Relaxed structures from a DFT study of these cases:
- bulk wurtzite Ga0.67Sc0.33N; ordered alloy with zigzag chains of the rarer cation, stress-free
- bulk rock-salt TaN; stress-free
- a shorted capacitor of wurtzite Ga0.67Sc0.33N (0001) between N-ended TaN(111) electrodes; 8 cation planes thick, ordered alloy with zigzag chains of the rarer cation, rock-salt TaN strained to fit the film, abrupt single-domain model

They can include metastable forms, forms that only their symmetry keeps from distorting, and reference structures, such as a clean host or a free molecule. Many lattices were held, and may come from another functional. Learned potentials proposed many of the starting structures, and made any amorphous part.

A periodic stack of film and electrode (16 Ga, 36 N, 8 Sc and 9 Ta atoms), relaxed in r2SCAN+rVV10 with its third lattice vector free:
69
Lattice="5.7246 0 0 -2.8623 4.9581 0 -0.8998 -1.5841 29.8214" pbc="T T T"
Ga 2.809 1.677 0.001
Ga -0.054 3.32 0
N 5.527 0.018 1.937
N 2.92 1.84 1.906
N 0.058 3.154 1.906
Sc 1.896 0.018 2.311
Ga -0.998 1.683 2.561
Ga 1.865 3.311 2.561
N 1.957 0.016 4.506
N -1.055 1.76 4.494
N 1.808 3.23 4.494
Sc -0.06 0.016 5.062
Ga 2.819 1.678 5.091
Ga -0.042 3.311 5.091
N 2.892 1.759 7.049
N 0.03 3.233 7.049
N -0.105 0.017 7.186
Sc 1.93 0.017 7.672
Ga -0.992 1.702 7.679
Ga 1.87 3.288 7.68
N -1.056 1.773 9.635
N 1.806 3.23 9.636
N 1.954 0.023 9.795
Sc -0.092 0.023 10.248
Ga 2.836 1.715 10.281
Ga -0.027 3.29 10.279
N 2.91 1.785 12.226
N 0.047 3.229 12.224
N -0.109 0.029 12.389
Sc 1.949 0.028 12.814
Ga -0.988 1.726 12.877
Ga 1.873 3.29 12.876
N -1.063 1.807 14.819
N 1.798 3.218 14.816
N 1.984 0.033 14.948
Sc -0.087 0.032 15.328
Ga 2.838 1.723 15.472
Ga -0.022 3.304 15.475
N -0.142 0.03 17.421
N 2.896 1.798 17.428
N 0.038 3.23 17.431
Sc 1.889 0.035 17.938
Ga -0.981 1.684 18.022
Ga 1.88 3.34 18.039
N 1.86 0.011 20.035
N -0.971 1.637 19.981
N 1.909 3.337 20.011
Ta 0.087 -0.117 20.899
Ta 2.986 1.674 21.07
Ta -0.055 3.21 21.105
N 3.725 -0.03 22.188
N 0.951 1.652 22.196
N -2.001 3.411 22.189
Ta -1.064 1.718 23.294
Ta 1.964 0.326 23.517
Ta 1.509 3.367 23.52
N -0.051 -0.051 24.399
N 2.781 1.835 24.566
N -0.193 3.399 24.555
Ta -2 3.407 25.511
N 1.81 0.039 26.752
N -1.033 1.778 26.753
N 1.899 3.401 26.974
Ta 3.737 0.117 27.081
Ta 0.877 1.713 27.087
N 3.72 0.243 29.031
N 0.86 1.591 29.038
Sc 4.776 -1.561 29.635
N 1.035 -1.564 29.681
